Relaxed structures from a DFT study of Ge in place of Al at the 180° domain wall on (10-10) in wurtzite AlN

They can include metastable forms and reference structures, such as a clean host or a free molecule. Learned potentials proposed many of the starting structures, and made any amorphous part.

The defect with the wall at one place (Al215GeN216, charge +1), relaxed in r2SCAN+rVV10:
432
Lattice="14.9181 0 0 0 12.4148 0 -0.0006 1.5534 24.2525" pbc="T T T"
N 2.708 2.242 0.936
Al 4.629 2.242 0.946
N 7.681 2.242 0.938
Al 9.601 2.243 0.948
N 12.654 2.243 0.938
Al 14.574 2.243 0.947
N 2.708 5.346 0.936
Al 4.629 5.346 0.946
N 7.681 5.346 0.938
Al 9.601 5.346 0.947
N 12.654 5.346 0.938
Al 14.574 5.346 0.946
Al 4.629 8.45 0.946
N 7.681 8.45 0.938
Al 9.601 8.45 0.948
N 12.654 8.45 0.938
Al 14.574 8.45 0.946
N 2.708 8.45 0.936
N 2.708 11.554 0.936
Al 4.629 11.554 0.946
N 7.681 11.554 0.938
Al 9.601 11.553 0.948
N 12.654 11.554 0.938
Al 14.574 11.553 0.947
N 0.239 0.691 1.811
Al 2.127 0.691 1.803
N 5.212 0.691 1.812
Al 7.1 0.691 1.803
N 10.185 0.691 1.813
Al 12.072 0.691 1.803
N 0.239 3.794 1.811
Al 2.127 3.794 1.802
N 5.212 3.794 1.812
Al 7.1 3.794 1.803
N 10.185 3.794 1.813
Al 12.072 3.795 1.803
N 0.239 6.898 1.811
Al 2.127 6.898 1.802
N 5.211 6.898 1.811
Al 7.099 6.898 1.803
N 10.184 6.898 1.813
Al 12.072 6.898 1.803
N 0.239 10.002 1.811
Al 2.127 10.002 1.802
N 5.211 10.002 1.812
Al 7.099 10.002 1.803
N 10.185 10.002 1.813
Al 12.072 10.002 1.803
N 2.719 0.691 3.6
Al 4.615 0.691 3.609
N 7.691 0.691 3.601
Al 9.587 0.691 3.61
N 12.664 0.691 3.601
Al 14.561 0.691 3.609
N 2.719 3.794 3.6
Al 4.615 3.795 3.609
N 7.691 3.794 3.601
Al 9.587 3.795 3.61
N 12.664 3.794 3.6
Al 14.561 3.795 3.609
N 2.718 6.898 3.6
Al 4.615 6.898 3.609
N 7.691 6.898 3.601
Al 9.587 6.898 3.61
N 12.664 6.898 3.6
Al 14.561 6.898 3.609
N 2.718 10.002 3.6
Al 4.615 10.002 3.609
N 7.691 10.002 3.601
Al 9.587 10.002 3.61
N 12.664 10.002 3.601
Al 14.561 10.002 3.609
N 0.232 2.243 4.497
Al 2.129 2.243 4.49
N 5.205 2.243 4.497
Al 7.101 2.243 4.49
N 10.178 2.243 4.497
Al 12.074 2.243 4.49
N 0.232 5.346 4.497
Al 2.129 5.347 4.49
N 5.205 5.346 4.497
Al 7.101 5.346 4.49
N 10.178 5.346 4.497
Al 12.074 5.346 4.49
N 0.233 8.45 4.497
N 5.204 8.45 4.497
Al 2.129 8.45 4.49
Al 7.101 8.45 4.49
N 10.178 8.45 4.497
Al 12.074 8.45 4.49
N 0.233 11.554 4.497
Al 2.129 11.554 4.49
N 5.205 11.554 4.497
Al 7.101 11.554 4.49
N 10.178 11.554 4.497
Al 12.074 11.554 4.49
N 2.726 2.243 6.286
Al 4.614 2.243 6.297
N 7.698 2.243 6.286
Al 9.586 2.243 6.296
N 12.671 2.243 6.286
Al 14.559 2.243 6.296
N 2.725 5.347 6.286
Al 4.613 5.347 6.297
N 7.698 5.347 6.286
Al 9.586 5.347 6.296
N 12.671 5.346 6.286
Al 14.559 5.347 6.296
N 2.725 8.45 6.286
Al 4.613 8.45 6.297
N 7.698 8.45 6.286
Al 9.586 8.45 6.297
N 12.671 8.45 6.286
Al 14.559 8.45 6.297
N 2.725 11.554 6.286
Al 4.614 11.554 6.297
N 7.698 11.554 6.286
Al 9.586 11.554 6.296
N 12.671 11.554 6.286
Al 14.559 11.554 6.296
N 0.222 0.691 7.161
Al 2.143 0.691 7.153
N 5.195 0.691 7.161
Al 7.115 0.691 7.153
N 10.168 0.691 7.16
Al 12.088 0.691 7.152
N 0.222 3.795 7.16
Al 2.143 3.795 7.153
N 5.195 3.795 7.161
Al 7.115 3.795 7.153
N 10.168 3.795 7.16
Al 12.088 3.795 7.152
N 0.222 6.898 7.161
Al 2.143 6.898 7.153
N 5.195 6.898 7.161
Al 7.115 6.898 7.153
N 10.168 6.898 7.16
Al 12.088 6.898 7.152
N 0.222 10.002 7.161
Al 2.143 10.002 7.153
N 5.195 10.002 7.161
Al 7.115 10.002 7.153
N 10.168 10.002 7.16
Al 12.088 10.002 7.152
Al 0.321 0.691 9.036
N 2.241 0.691 9.034
Al 5.295 0.691 9.037
N 7.214 0.691 9.033
Al 10.266 0.691 9.036
N 12.187 0.691 9.032
Al 0.321 3.795 9.036
N 2.241 3.795 9.034
Al 5.295 3.795 9.037
N 7.214 3.795 9.033
Al 10.266 3.795 9.036
N 12.187 3.795 9.032
Al 0.321 6.898 9.037
N 2.24 6.898 9.035
Al 5.294 6.899 9.037
N 7.214 6.898 9.034
Al 10.266 6.899 9.036
N 12.187 6.899 9.033
Al 0.321 10.002 9.037
N 2.24 10.002 9.035
Al 5.294 10.002 9.038
N 7.214 10.002 9.034
Al 10.266 10.002 9.036
N 12.187 10.002 9.033
Al 2.824 2.243 9.893
N 4.712 2.243 9.91
Al 7.796 2.243 9.893
N 9.684 2.243 9.907
Al 12.768 2.243 9.891
N 14.657 2.243 9.909
Al 2.823 5.347 9.894
N 4.711 5.346 9.91
Al 7.796 5.347 9.894
N 9.684 5.347 9.907
Al 12.768 5.347 9.892
N 14.656 5.345 9.909
Al 2.823 8.45 9.894
N 4.711 8.45 9.909
Al 7.796 8.45 9.894
N 9.684 8.45 9.907
Al 12.768 8.45 9.893
N 14.656 8.45 9.908
Al 2.823 11.554 9.894
N 4.711 11.554 9.91
Al 7.796 11.554 9.894
N 9.684 11.554 9.907
Al 12.768 11.554 9.892
N 14.656 11.555 9.909
Al 0.34 2.243 11.695
N 2.234 2.243 11.699
Al 5.314 2.243 11.699
N 7.208 2.243 11.697
Al 10.283 2.243 11.696
N 12.179 2.243 11.695
Al 0.337 5.348 11.697
N 2.232 5.346 11.699
Al 5.312 5.348 11.699
N 7.207 5.346 11.697
Al 10.283 5.348 11.697
N 12.18 5.347 11.696
Al 0.338 8.451 11.697
N 2.232 8.451 11.698
Al 5.311 8.45 11.699
N 7.206 8.451 11.697
Al 10.283 8.451 11.697
N 12.179 8.451 11.695
Al 0.337 11.553 11.697
N 2.232 11.555 11.699
Al 5.312 11.553 11.699
N 7.207 11.555 11.697
Al 10.283 11.553 11.697
N 12.18 11.555 11.696
Al 2.825 3.796 12.583
N 4.721 3.794 12.596
Al 7.796 3.795 12.586
N 9.695 3.795 12.591
Al 12.762 3.795 12.582
N 14.664 3.79 12.599
Al 2.822 6.899 12.587
N 4.72 6.898 12.594
Al 7.794 6.899 12.587
N 9.694 6.899 12.592
Al 12.765 6.9 12.585
N 14.665 6.898 12.594
Al 2.822 10.002 12.587
N 4.72 10.003 12.594
Al 7.794 10.002 12.587
N 9.694 10.002 12.592
Al 12.765 10.002 12.585
N 14.665 10.003 12.594
Al 2.825 13.105 12.583
N 4.721 13.107 12.596
Al 7.796 13.106 12.586
N 9.695 13.106 12.591
Al 12.762 13.106 12.582
N 14.664 13.111 12.599
Al 0.345 3.819 14.37
N 2.233 3.793 14.388
Al 5.317 3.798 14.382
N 7.212 3.794 14.385
Al 10.28 3.798 14.379
N 12.184 3.795 14.384
Al 0.337 6.904 14.38
N 2.233 6.897 14.386
Al 5.313 6.9 14.382
N 7.209 6.898 14.384
Al 10.282 6.901 14.381
N 12.181 6.899 14.384
Al 0.337 9.997 14.38
N 2.233 10.004 14.386
Al 5.313 10.001 14.382
N 7.209 10.003 14.384
Al 10.282 10.001 14.38
N 12.181 10.003 14.384
Al 0.345 13.083 14.37
N 2.233 13.108 14.388
Al 5.317 13.104 14.382
N 7.212 13.107 14.385
Al 10.28 13.103 14.379
N 12.184 13.107 14.384
Al 2.841 2.243 15.251
N 4.722 2.243 15.287
Al 7.803 2.243 15.275
N 9.703 2.243 15.279
Al 12.731 2.244 15.276
N 14.666 2.243 15.3
N 4.723 5.346 15.281
Al 7.799 5.348 15.277
N 9.698 5.347 15.28
N 14.666 5.346 15.282
Al 2.831 5.351 15.276
Al 12.764 5.351 15.275
Al 2.825 8.451 15.278
N 4.721 8.451 15.281
Al 7.798 8.451 15.278
N 9.696 8.451 15.28
Al 12.766 8.451 15.277
N 14.665 8.451 15.283
Al 2.831 11.55 15.276
N 4.723 11.556 15.281
Al 7.799 11.553 15.277
N 9.698 11.554 15.28
Al 12.764 11.551 15.275
N 14.666 11.556 15.282
Ge 0.342 2.243 17.072
N 2.221 2.244 17.072
Al 5.33 2.244 17.072
N 7.22 2.244 17.072
Al 10.272 2.244 17.072
N 12.181 2.244 17.071
N 2.233 5.344 17.071
Al 5.318 5.349 17.07
N 7.212 5.346 17.072
N 12.185 5.347 17.072
Al 0.344 5.37 17.059
Al 10.28 5.352 17.071
Al 0.335 8.451 17.073
N 2.232 8.451 17.072
Al 5.313 8.451 17.071
N 7.209 8.451 17.072
Al 10.282 8.451 17.071
N 12.182 8.451 17.071
Al 0.344 11.532 17.059
N 2.233 11.558 17.072
Al 5.318 11.552 17.07
N 7.212 11.556 17.072
Al 10.28 11.55 17.071
N 12.185 11.555 17.072
Al 2.842 3.819 17.981
N 4.722 3.79 17.964
Al 7.804 3.798 17.969
N 9.703 3.797 17.968
Al 12.731 3.797 17.969
N 14.666 3.778 17.958
Al 2.827 6.904 17.969
N 4.722 6.897 17.966
Al 7.798 6.901 17.968
N 9.697 6.899 17.968
Al 12.763 6.902 17.97
N 14.665 6.893 17.969
Al 2.827 9.998 17.969
N 4.722 10.005 17.966
Al 7.798 10.001 17.968
N 9.697 10.002 17.968
Al 12.763 10 17.97
N 14.665 10.009 17.969
Al 2.842 13.083 17.981
N 4.722 13.112 17.964
Al 7.804 13.104 17.969
N 9.703 13.105 17.968
Al 12.731 13.105 17.969
N 14.666 13.124 17.958
Al 0.343 3.795 19.79
N 2.232 3.793 19.755
Al 5.316 3.795 19.765
N 7.211 3.795 19.757
Al 10.278 3.797 19.768
N 12.184 3.795 19.759
Al 0.336 6.902 19.765
N 2.233 6.898 19.757
Al 5.311 6.9 19.763
N 7.208 6.899 19.759
Al 10.279 6.901 19.764
N 12.179 6.899 19.759
Al 0.336 10 19.765
N 2.233 10.004 19.757
Al 5.31 10.002 19.763
N 7.208 10.003 19.759
Al 10.279 10.002 19.764
N 12.179 10.003 19.759
Al 0.343 13.107 19.79
N 2.232 13.109 19.755
Al 5.316 13.107 19.765
N 7.211 13.107 19.757
Al 10.278 13.105 19.768
N 12.184 13.107 19.759
N 14.663 5.345 20.648
N 14.663 11.557 20.648
Al 2.833 2.244 20.656
N 4.723 2.244 20.653
Al 7.801 2.244 20.654
N 9.697 2.244 20.656
Al 12.766 2.244 20.657
N 14.665 2.244 20.653
N 4.721 5.345 20.652
Al 7.799 5.349 20.653
N 9.695 5.348 20.656
Al 2.829 5.351 20.655
Al 12.765 5.351 20.655
Al 2.826 8.451 20.653
N 4.72 8.451 20.653
Al 7.798 8.451 20.653
N 9.693 8.451 20.656
Al 12.768 8.451 20.654
N 14.664 8.451 20.654
Al 2.829 11.551 20.655
N 4.721 11.557 20.652
Al 7.799 11.553 20.653
N 9.695 11.555 20.656
Al 12.765 11.551 20.655
N 2.224 2.244 22.44
N 7.2 2.244 22.442
N 12.171 2.244 22.443
N 2.223 5.347 22.44
N 7.198 5.347 22.443
N 12.171 5.347 22.443
N 2.224 8.451 22.441
N 7.198 8.451 22.443
N 12.17 8.451 22.443
N 2.223 11.556 22.44
N 7.199 11.555 22.443
N 12.171 11.555 22.443
Al 0.337 2.244 22.465
Al 5.312 2.244 22.459
Al 10.282 2.244 22.461
Al 0.336 5.349 22.459
Al 5.311 5.348 22.457
Al 10.282 5.348 22.46
Al 0.336 8.451 22.458
Al 5.31 8.451 22.457
Al 10.281 8.451 22.459
Al 0.336 11.554 22.459
Al 5.311 11.555 22.457
Al 10.281 11.554 22.46
Al 2.809 3.796 23.315
N 4.727 3.796 23.316
Al 7.781 3.796 23.315
N 9.701 3.796 23.319
Al 12.751 3.796 23.317
N 14.672 3.796 23.316
Al 2.807 6.9 23.314
N 4.726 6.899 23.316
Al 7.78 6.9 23.315
N 9.7 6.899 23.319
Al 12.751 6.9 23.316
N 14.671 6.899 23.315
Al 2.808 10.003 23.314
N 4.726 10.004 23.316
Al 7.78 10.003 23.315
N 9.7 10.003 23.319
Al 12.751 10.002 23.316
N 14.671 10.004 23.316
Al 2.809 13.106 23.315
N 4.727 13.107 23.316
Al 7.781 13.107 23.315
N 9.701 13.107 23.319
Al 12.751 13.106 23.317
N 14.672 13.106 23.316

The defect with the wall at one place (Al215GeN216, charge +1), relaxed in r2SCAN+rVV10:
432
Lattice="14.9181 0 0 0 12.4148 0 -0.0006 1.5534 24.2525" pbc="T T T"
N 2.723 2.242 0.941
Al 4.644 2.243 0.945
N 7.697 2.242 0.942
Al 9.616 2.242 0.946
N 12.67 2.242 0.943
Al 14.59 2.243 0.946
N 2.723 5.346 0.941
Al 4.644 5.346 0.945
N 7.697 5.346 0.942
Al 9.616 5.346 0.946
N 12.67 5.346 0.943
Al 14.59 5.346 0.946
N 2.723 8.45 0.941
Al 4.644 8.45 0.944
N 7.696 8.45 0.942
Al 9.616 8.45 0.946
Al 14.589 8.45 0.945
N 12.67 8.45 0.943
N 2.724 11.554 0.941
Al 4.644 11.554 0.944
N 7.696 11.554 0.942
Al 9.616 11.554 0.946
N 12.67 11.553 0.943
Al 14.589 11.553 0.945
N 0.254 0.689 1.818
Al 2.143 0.691 1.801
N 5.226 0.691 1.816
Al 7.114 0.691 1.802
N 10.199 0.69 1.818
Al 12.087 0.691 1.803
N 0.254 3.794 1.817
Al 2.142 3.794 1.802
N 5.226 3.794 1.816
Al 7.114 3.794 1.803
N 10.2 3.794 1.818
Al 12.087 3.794 1.803
N 0.254 6.899 1.818
Al 2.143 6.898 1.801
N 5.226 6.898 1.816
Al 7.114 6.898 1.802
N 10.199 6.898 1.818
Al 12.087 6.898 1.803
N 0.254 10.002 1.818
Al 2.143 10.002 1.8
N 5.226 10.002 1.816
Al 7.114 10.002 1.802
N 10.199 10.002 1.818
Al 12.086 10.002 1.801
N 2.731 0.691 3.605
Al 4.627 0.692 3.605
N 7.703 0.691 3.606
Al 9.598 0.692 3.608
N 12.679 0.69 3.608
Al 14.573 0.692 3.606
N 2.732 3.794 3.604
Al 4.627 3.794 3.606
N 7.704 3.794 3.605
Al 9.599 3.794 3.608
N 12.678 3.794 3.607
Al 14.573 3.794 3.606
N 2.731 6.898 3.605
Al 4.627 6.897 3.605
N 7.703 6.898 3.605
Al 9.598 6.898 3.608
N 12.679 6.899 3.607
Al 14.573 6.897 3.606
N 2.731 10.002 3.604
Al 4.628 10.002 3.605
N 7.702 10.002 3.605
Al 9.597 10.002 3.607
N 12.677 10.002 3.607
Al 14.57 10.002 3.604
N 0.246 2.242 4.503
Al 2.146 2.244 4.494
N 5.216 2.243 4.5
Al 7.116 2.243 4.496
N 10.191 2.242 4.503
Al 12.088 2.244 4.496
N 0.246 5.347 4.502
Al 2.146 5.346 4.494
N 5.216 5.346 4.5
Al 7.116 5.346 4.496
N 10.191 5.347 4.503
Al 12.088 5.346 4.496
Al 2.148 8.45 4.492
N 5.215 8.45 4.5
Al 7.115 8.45 4.495
Al 12.085 8.449 4.492
N 0.247 8.455 4.508
N 10.19 8.451 4.505
N 0.247 11.549 4.508
Al 2.148 11.554 4.491
N 5.215 11.554 4.5
Al 7.115 11.554 4.495
N 10.189 11.553 4.505
Al 12.085 11.555 4.492
N 2.729 2.243 6.293
Al 4.629 2.245 6.289
N 7.701 2.243 6.293
Al 9.598 2.244 6.291
N 12.677 2.241 6.295
Al 14.574 2.248 6.288
N 2.729 5.347 6.293
Al 4.629 5.345 6.289
N 7.701 5.347 6.293
Al 9.598 5.345 6.291
N 12.677 5.348 6.295
Al 14.574 5.341 6.288
Al 4.63 8.447 6.288
Al 9.593 8.448 6.291
Al 14.566 8.427 6.279
N 2.726 8.451 6.293
N 7.698 8.451 6.294
N 12.677 8.452 6.297
N 2.726 11.554 6.293
Al 4.631 11.557 6.288
N 7.698 11.553 6.294
Al 9.593 11.557 6.291
N 12.677 11.552 6.297
Al 14.566 11.577 6.279
N 0.244 0.69 7.19
Al 2.146 0.695 7.184
N 5.212 0.691 7.189
Al 7.111 0.692 7.186
N 10.187 0.69 7.19
Al 12.079 0.695 7.185
N 0.245 3.795 7.192
Al 2.144 3.795 7.186
N 5.214 3.795 7.189
Al 7.113 3.795 7.187
N 10.189 3.795 7.19
Al 12.085 3.795 7.187
N 0.244 6.9 7.19
Al 2.146 6.895 7.184
N 5.212 6.898 7.189
Al 7.111 6.897 7.186
N 10.187 6.899 7.19
Al 12.079 6.894 7.185
N 0.244 10.002 7.209
Al 2.18 10.002 7.184
N 5.208 10.002 7.187
Al 7.107 10.002 7.184
N 10.188 10.002 7.195
Al 12.069 10.002 7.16
N 2.726 0.691 8.98
Al 4.63 0.695 8.98
N 7.698 0.69 8.981
Al 9.593 0.693 8.979
N 12.677 0.688 8.98
Al 14.566 0.714 8.967
N 2.728 3.795 8.98
Al 4.629 3.795 8.98
N 7.701 3.795 8.98
Al 9.597 3.795 8.98
N 12.678 3.795 8.981
Al 14.575 3.795 8.981
N 2.726 6.899 8.98
Al 4.63 6.894 8.98
N 7.698 6.9 8.981
Al 9.593 6.896 8.979
N 12.677 6.902 8.98
Al 14.566 6.876 8.967
N 2.73 10.002 8.98
Al 4.638 10.002 8.981
N 7.69 10.002 8.98
Al 9.581 10.002 8.981
N 12.689 10.002 8.98
Ge 14.568 10.002 8.981
N 0.246 2.237 9.878
Al 2.147 2.246 9.879
N 5.213 2.243 9.877
Al 7.112 2.244 9.877
N 10.189 2.241 9.875
Al 12.083 2.248 9.878
Al 2.147 5.344 9.879
N 5.213 5.346 9.877
Al 7.112 5.345 9.877
N 10.188 5.349 9.875
Al 12.083 5.342 9.878
N 0.246 5.353 9.878
Al 2.179 8.448 9.877
N 5.207 8.449 9.877
Al 7.107 8.448 9.877
Al 12.069 8.427 9.89
N 0.244 8.467 9.866
N 10.188 8.456 9.873
N 0.244 11.537 9.867
N 10.188 11.549 9.873
Al 2.179 11.556 9.878
N 5.207 11.555 9.877
Al 7.107 11.556 9.877
Al 12.068 11.578 9.89
N 2.731 2.243 11.668
Al 4.631 2.244 11.673
N 7.702 2.243 11.667
Al 9.599 2.244 11.672
N 12.676 2.242 11.666
Al 14.574 2.246 11.674
N 2.731 5.347 11.668
Al 4.631 5.346 11.673
N 7.702 5.347 11.667
Al 9.599 5.346 11.672
N 12.676 5.348 11.666
Al 14.574 5.344 11.674
Al 4.632 8.449 11.677
N 2.726 8.451 11.668
N 7.699 8.451 11.666
Al 9.595 8.451 11.674
N 12.678 8.453 11.664
Al 14.567 8.451 11.699
N 2.727 11.554 11.668
Al 4.632 11.556 11.677
N 7.699 11.554 11.666
Al 9.595 11.554 11.674
N 12.678 11.552 11.664
Al 14.567 11.553 11.699
N 0.245 3.795 12.562
Al 2.142 3.795 12.563
N 5.217 3.795 12.565
Al 7.112 3.795 12.562
N 10.19 3.795 12.562
Al 12.083 3.795 12.562
N 0.246 6.901 12.556
Al 2.145 6.895 12.564
N 5.215 6.898 12.565
Al 7.111 6.897 12.562
N 10.189 6.901 12.561
Al 12.081 6.895 12.564
N 0.245 10.002 12.562
Al 2.144 10.002 12.566
N 5.213 10.002 12.565
Al 7.109 10.002 12.562
N 10.188 10.002 12.562
Al 12.077 10.002 12.565
N 0.246 13.104 12.556
Al 2.145 13.11 12.564
N 5.215 13.106 12.565
Al 7.111 13.108 12.562
N 10.189 13.104 12.561
Al 12.081 13.11 12.564
N 12.687 6.9 14.349
N 12.686 10.003 14.349
N 12.687 13.105 14.349
N 2.74 3.795 14.352
Al 4.629 3.795 14.367
N 7.712 3.795 14.352
Al 9.599 3.795 14.366
N 12.686 3.795 14.35
Al 14.573 3.795 14.367
N 2.739 6.899 14.352
Al 4.628 6.898 14.368
N 7.711 6.899 14.352
Al 9.598 6.899 14.366
Al 14.574 6.898 14.368
N 2.739 10.002 14.352
Al 4.628 10.003 14.37
N 7.71 10.003 14.351
Al 9.597 10.002 14.368
Al 14.573 10.002 14.374
N 2.739 13.106 14.352
Al 4.628 13.107 14.368
N 7.711 13.106 14.352
Al 9.598 13.106 14.366
Al 14.574 13.107 14.368
N 0.238 2.243 15.224
Al 2.159 2.244 15.225
N 5.209 2.244 15.228
Al 7.129 2.244 15.224
N 10.183 2.243 15.225
Al 12.102 2.244 15.223
N 0.238 5.347 15.224
Al 2.159 5.346 15.225
N 5.209 5.347 15.228
Al 7.129 5.347 15.224
N 10.183 5.348 15.225
Al 12.102 5.347 15.223
N 0.238 8.45 15.225
Al 2.159 8.45 15.226
N 5.208 8.45 15.228
Al 7.128 8.45 15.224
N 10.183 8.451 15.225
Al 12.101 8.45 15.224
N 0.238 11.555 15.225
Al 2.159 11.555 15.226
N 5.208 11.555 15.228
Al 7.128 11.555 15.224
N 10.183 11.554 15.225
Al 12.101 11.555 15.224
Al 0.336 2.244 17.108
N 2.256 2.244 17.099
Al 5.309 2.244 17.109
N 7.229 2.244 17.099
Al 10.281 2.244 17.107
N 12.202 2.243 17.098
Al 0.336 5.347 17.108
N 2.256 5.347 17.099
Al 5.309 5.347 17.109
N 7.229 5.347 17.099
Al 10.281 5.347 17.107
N 12.202 5.348 17.098
Al 0.336 8.451 17.109
N 2.256 8.451 17.099
Al 5.309 8.451 17.109
N 7.229 8.451 17.099
Al 10.281 8.451 17.108
N 12.202 8.451 17.098
Al 0.336 11.555 17.109
N 2.256 11.555 17.099
Al 5.309 11.555 17.109
N 7.229 11.555 17.099
Al 10.28 11.555 17.108
N 12.202 11.554 17.098
Al 2.838 3.795 17.964
N 4.725 3.795 17.974
Al 7.811 3.796 17.964
N 9.699 3.795 17.973
Al 12.783 3.796 17.963
N 14.671 3.795 17.972
Al 2.838 6.899 17.965
N 4.725 6.899 17.974
Al 7.81 6.899 17.964
N 9.698 6.899 17.973
Al 12.783 6.899 17.964
N 14.671 6.899 17.973
Al 2.838 10.003 17.965
N 4.725 10.003 17.974
Al 7.81 10.003 17.964
N 9.698 10.003 17.973
Al 12.783 10.003 17.964
N 14.671 10.003 17.972
Al 2.838 13.107 17.965
N 4.725 13.107 17.974
Al 7.81 13.107 17.964
N 9.698 13.106 17.973
Al 12.783 13.107 17.964
N 14.671 13.107 17.973
Al 0.349 3.796 19.77
N 2.246 3.796 19.762
Al 5.323 3.796 19.771
N 7.219 3.796 19.762
Al 10.295 3.796 19.77
N 12.191 3.796 19.762
Al 0.349 6.899 19.771
N 2.246 6.899 19.762
Al 5.323 6.899 19.771
N 7.219 6.899 19.762
Al 10.295 6.899 19.771
N 12.191 6.899 19.762
Al 0.349 10.003 19.771
N 2.246 10.003 19.762
Al 5.322 10.003 19.771
N 7.219 10.003 19.762
Al 10.295 10.003 19.771
N 12.191 10.003 19.762
Al 0.349 13.107 19.771
N 2.246 13.107 19.762
Al 5.323 13.107 19.771
N 7.219 13.107 19.762
Al 10.295 13.107 19.771
N 12.191 13.107 19.762
Al 2.836 2.244 20.651
N 4.732 2.244 20.659
Al 7.809 2.244 20.651
N 9.705 2.244 20.659
Al 12.781 2.244 20.651
N 14.677 2.244 20.658
Al 2.836 5.347 20.651
N 4.732 5.347 20.659
Al 7.809 5.347 20.651
N 9.705 5.347 20.659
Al 12.781 5.347 20.651
N 14.677 5.347 20.659
Al 2.836 8.451 20.651
N 4.732 8.451 20.659
Al 7.809 8.451 20.651
N 9.705 8.451 20.659
Al 12.781 8.451 20.651
N 14.677 8.451 20.659
Al 2.836 11.555 20.651
N 4.732 11.555 20.659
Al 7.809 11.555 20.651
N 9.705 11.555 20.659
Al 12.781 11.555 20.651
N 14.677 11.555 20.658
N 2.239 2.244 22.447
N 7.212 2.244 22.447
N 12.184 2.244 22.448
N 2.238 5.348 22.447
N 7.212 5.348 22.448
N 12.184 5.348 22.448
N 2.239 8.451 22.447
N 7.212 8.451 22.447
N 12.184 8.451 22.448
N 2.239 11.555 22.447
N 7.212 11.555 22.447
N 12.184 11.555 22.448
Al 0.351 2.244 22.457
Al 5.324 2.244 22.458
Al 10.296 2.244 22.458
Al 0.351 5.348 22.458
Al 5.324 5.348 22.458
Al 10.296 5.348 22.458
Al 0.351 8.451 22.458
Al 5.324 8.451 22.458
Al 10.296 8.451 22.458
Al 0.351 11.555 22.457
Al 5.324 11.555 22.458
Al 10.296 11.555 22.458
Al 2.822 3.796 23.313
N 4.742 3.796 23.321
Al 7.795 3.796 23.314
N 9.715 3.796 23.323
Al 12.767 3.796 23.314
N 14.688 3.795 23.322
Al 2.822 6.899 23.313
N 4.742 6.899 23.321
Al 7.795 6.899 23.314
N 9.715 6.899 23.323
Al 12.767 6.899 23.314
N 14.688 6.9 23.322
Al 2.822 10.003 23.313
N 4.742 10.003 23.321
Al 7.795 10.003 23.314
N 9.715 10.003 23.323
Al 12.767 10.003 23.314
N 14.687 10.003 23.322
Al 2.822 13.107 23.313
N 4.742 13.107 23.321
Al 7.795 13.107 23.314
N 9.715 13.107 23.323
Al 12.767 13.107 23.314
N 14.687 13.107 23.322
